Relaxed structures: P63/mcm Ti5Si3(10-10) on Pnnm CuSe2(010)

1 cell of Ti5Si3(10-10) on 2 of CuSe2(010), with [0001] along [100]; the film is strained by +0.5% and −1.9% in the plane and +0.3% along its normal. The learned potential PET-MAD placed the film on the substrate, for up to three pairs of terminations. DFT then relaxed up to 6 Å on each side of the interface, with the rest of the substrate held and the rest of the film rigid, and the same atoms of each slab alone.

The interface (8 Cu, 16 Se, 12 Si and 20 Ti atoms), relaxed in r2SCAN+rVV10:
56
Lattice="0 5.006 0 -7.4743 0 0 0 0 38.4" pbc="T T F"
Se -3.746 3.913 7.271
Se -0.009 3.913 7.271
Cu -5.614 2.552 8.183
Cu -1.877 2.552 8.183
Se -3.743 0.889 8.545
Se -0.006 0.889 8.545
Se -5.611 3.469 10.464
Se -1.874 3.469 10.464
Cu -3.744 0.02 11.096
Cu -0.006 0.02 11.096
Se -5.609 1.563 11.826
Se -1.872 1.563 11.826
Se -3.775 4.11 13.649
Se -0.039 4.123 13.719
Cu -5.664 2.545 14.061
Cu -1.905 2.545 14.063
Se -3.807 1.121 14.91
Se -0.088 1.127 15.033
Cu -3.931 0.044 16.929
Cu -0.35 4.982 17.014
Se -2.187 3.817 17.797
Se -5.888 4.325 18.168
Se -4.41 1.856 18.465
Se -0.254 1.743 18.911
Ti -0.86 4.448 19.949
Ti -2.661 2.033 20.063
Ti -5.575 0.688 20.415
Ti -5.546 3.186 20.393
Si -3.316 4.49 20.948
Si -0.257 2.004 21.256
Si -4.103 1.924 22.264
Si -7.029 4.429 22.251
Ti -1.826 0.7 22.692
Ti -1.865 3.218 22.701
Ti -4.659 4.443 23.266
Ti -6.405 1.928 23.364
Ti -3.713 1.962 24.83
Si -1.032 1.952 24.844
Ti -7.429 4.453 24.82
Si -2.642 4.473 24.845
Ti -6.504 1.954 26.455
Ti -4.648 4.464 26.454
Ti -1.839 0.706 26.979
Ti -1.838 3.209 26.976
Si -4.103 1.961 27.375
Si -7.05 4.459 27.372
Si -0.384 1.957 28.743
Si -3.298 4.458 28.744
Ti -5.577 0.704 29.14
Ti -5.578 3.208 29.141
Ti -2.787 1.956 29.709
Ti -0.891 4.458 29.707
Ti -7.428 1.956 31.181
Ti -3.731 4.462 31.18
Si -4.782 1.958 31.298
Si -6.373 4.461 31.3

The strained slab of P63/mcm Ti5Si3(10-10) alone (12 Si and 20 Ti atoms), relaxed in r2SCAN+rVV10:
32
Lattice="0 5.006 0 -7.4743 0 0 0 0 25.6" pbc="T T F"
Ti -2.96 2.111 7.217
Ti -0.95 4.616 7.216
Ti -5.692 0.86 7.64
Ti -5.692 3.363 7.638
Si -0.484 2.113 7.922
Si -3.427 4.614 7.919
Si -4.245 2.113 9.419
Si -7.141 4.614 9.419
Ti -1.956 0.86 9.723
Ti -1.955 3.363 9.725
Ti -6.63 2.112 10.317
Ti -4.755 4.616 10.316
Ti -3.821 2.113 11.91
Si -1.156 2.11 11.901
Si -2.755 4.617 11.901
Ti -0.09 4.613 11.908
Ti -6.621 2.108 13.516
Ti -4.765 4.618 13.515
Ti -1.956 0.86 14.039
Ti -1.955 3.364 14.037
Si -4.22 2.115 14.436
Si -7.167 4.613 14.433
Si -0.501 2.111 15.804
Si -3.415 4.612 15.805
Ti -5.694 0.859 16.201
Ti -5.695 3.362 16.202
Ti -2.904 2.11 16.77
Ti -1.008 4.613 16.768
Ti -0.07 2.11 18.242
Ti -3.848 4.616 18.241
Si -4.899 2.112 18.358
Si -6.49 4.615 18.361

The interface (8 Cu, 16 Se, 12 Si and 20 Ti atoms), relaxed in r2SCAN+rVV10:
56
Lattice="0 5.006 0 -7.4743 0 0 0 0 38.4" pbc="T T F"
Se -3.746 3.913 7.397
Se -0.009 3.913 7.397
Cu -5.614 2.552 8.309
Cu -1.877 2.552 8.309
Se -3.743 0.889 8.67
Se -0.006 0.889 8.67
Se -5.611 3.469 10.589
Se -1.874 3.469 10.589
Cu -3.744 0.02 11.221
Cu -0.006 0.02 11.221
Se -5.609 1.563 11.951
Se -1.872 1.563 11.951
Se -0.006 4.158 13.878
Se -3.732 3.981 13.977
Cu -5.712 2.487 14.305
Cu -1.752 2.479 14.268
Se -3.722 1.176 15.014
Se -0.002 1.064 15.28
Cu -3.884 4.197 16.427
Se -5.796 3.382 17.568
Se -2.026 3.511 17.836
Se -3.915 1.012 18.382
Cu -0.043 3.773 19.136
Se -0.156 1.164 19.479
Ti -5.578 2.358 19.945
Si -2.987 2.444 20.007
Ti -2.157 4.883 20.017
Si -4.765 4.79 20.11
Ti -1.029 2.424 21.601
Ti -6.699 4.872 21.621
Ti -3.827 3.623 22.1
Ti -3.86 1.127 22.159
Si -6.099 2.399 22.541
Si -1.607 4.905 22.566
Si -2.374 2.388 23.896
Si -5.318 4.856 23.898
Ti -0.103 1.133 24.286
Ti -0.115 3.636 24.274
Ti -4.765 2.369 24.842
Ti -2.933 4.889 24.86
Si -6.779 2.382 26.432
Ti -1.987 2.392 26.434
Ti -5.701 4.874 26.433
Si -0.91 4.888 26.433
Ti -4.777 2.381 28.01
Ti -2.911 4.888 28.012
Ti -0.108 1.131 28.603
Ti -0.108 3.634 28.599
Si -2.399 2.388 28.917
Si -5.29 4.885 28.915
Si -6.113 2.384 30.418
Si -1.573 4.885 30.424
Ti -3.845 1.13 30.685
Ti -3.845 3.636 30.689
Ti -1.094 2.383 31.11
Ti -6.592 4.887 31.113

The strained slab of P63/mcm Ti5Si3(10-10) alone (12 Si and 20 Ti atoms), relaxed in r2SCAN+rVV10:
32
Lattice="0 5.006 0 -7.4743 0 0 0 0 25.6" pbc="T T F"
Si -3.064 2.524 7.211
Si -4.618 4.813 7.211
Ti -5.709 2.356 7.332
Ti -1.975 4.982 7.331
Ti -1.053 2.427 8.826
Ti -6.629 4.909 8.825
Ti -3.841 1.166 9.337
Ti -3.841 3.669 9.406
Si -6.122 2.406 9.784
Si -1.56 4.93 9.783
Si -2.372 2.404 11.149
Si -5.31 4.934 11.149
Ti -0.104 1.166 11.545
Ti -0.104 3.669 11.54
Ti -4.761 2.42 12.092
Ti -2.921 4.918 12.092
Si -6.776 2.417 13.683
Ti -1.983 2.426 13.685
Ti -5.697 4.908 13.684
Si -0.906 4.922 13.684
Ti -4.774 2.416 15.261
Ti -2.908 4.923 15.263
Ti -0.104 1.166 15.854
Ti -0.104 3.669 15.85
Si -2.396 2.422 16.168
Si -5.287 4.92 16.166
Si -6.11 2.419 17.669
Si -1.569 4.92 17.675
Ti -3.842 1.164 17.936
Ti -3.841 3.671 17.94
Ti -1.09 2.418 18.361
Ti -6.588 4.922 18.363

The interface (8 Cu, 16 Se, 12 Si and 20 Ti atoms), relaxed in r2SCAN+rVV10:
56
Lattice="0 5.006 0 -7.4743 0 0 0 0 38.4" pbc="T T F"
Se -3.746 3.913 7.204
Se -0.009 3.913 7.204
Cu -5.614 2.552 8.116
Cu -1.877 2.552 8.116
Se -3.743 0.889 8.478
Se -0.006 0.889 8.478
Se -5.611 3.469 10.397
Se -1.874 3.469 10.397
Cu -3.744 0.02 11.029
Cu -0.006 0.02 11.029
Se -5.609 1.563 11.759
Se -1.872 1.563 11.759
Se -3.601 4.155 13.426
Se -0.019 3.987 13.472
Cu -5.545 2.645 14.021
Cu -1.882 2.411 14.06
Se -3.82 1.052 14.882
Se -0.214 0.774 15.043
Se -5.468 2.89 16.499
Cu -3.65 4.334 16.638
Se -1.285 4.339 16.671
Cu -7.074 3.687 18.341
Se -4.966 0.257 18.561
Se -1.914 2.2 18.574
Si -1.132 0.014 19.83
Si -5.711 2.403 19.847
Ti -3.424 3.717 20.042
Ti -3.43 1.21 20.313
Ti -0.577 2.476 20.767
Ti -6.282 4.936 20.775
Ti -1.552 0.002 22.329
Ti -5.3 2.413 22.338
Si -2.606 2.553 22.327
Si -4.248 4.865 22.327
Ti -0.611 2.469 23.926
Ti -6.242 4.949 23.929
Ti -3.428 1.205 24.427
Ti -3.427 3.708 24.495
Si -5.696 2.458 24.859
Si -1.159 4.96 24.856
Si -1.958 2.457 26.245
Si -4.897 4.957 26.245
Ti -7.165 1.206 26.625
Ti -7.165 3.708 26.627
Ti -4.354 2.454 27.165
Ti -2.498 4.957 27.166
Ti -1.601 2.455 28.737
Ti -5.253 4.959 28.737
Si -6.351 2.456 28.778
Si -0.503 4.962 28.779
Ti -4.381 2.468 30.422
Ti -2.472 4.968 30.424
Ti -7.169 1.211 30.93
Ti -7.163 3.711 30.927
Si -1.953 2.467 31.281
Si -4.905 4.971 31.281

The strained slab of P63/mcm Ti5Si3(10-10) alone (12 Si and 20 Ti atoms), relaxed in r2SCAN+rVV10:
32
Lattice="0 5.006 0 -7.4743 0 0 0 0 25.6" pbc="T T F"
Si -5.713 2.434 7.06
Si -1.183 4.937 7.059
Ti -3.449 1.182 7.414
Ti -3.447 3.684 7.415
Ti -0.637 2.434 7.965
Ti -6.26 4.937 7.965
Ti -5.31 2.433 9.602
Si -2.626 2.432 9.557
Si -4.27 4.937 9.557
Ti -1.586 4.935 9.601
Ti -0.633 2.433 11.174
Ti -6.262 4.936 11.174
Ti -3.449 1.181 11.71
Ti -3.448 3.684 11.709
Si -5.716 2.434 12.109
Si -1.18 4.936 12.107
Si -1.979 2.434 13.495
Si -4.917 4.934 13.495
Ti -7.186 1.182 13.875
Ti -7.185 3.684 13.878
Ti -4.375 2.43 14.415
Ti -2.519 4.933 14.416
Si -6.372 2.433 16.028
Ti -1.621 2.431 15.987
Ti -5.274 4.935 15.987
Si -0.523 4.939 16.029
Ti -4.401 2.445 17.672
Ti -2.492 4.945 17.674
Ti -7.189 1.187 18.181
Ti -7.183 3.688 18.178
Si -1.973 2.444 18.531
Si -4.925 4.947 18.531
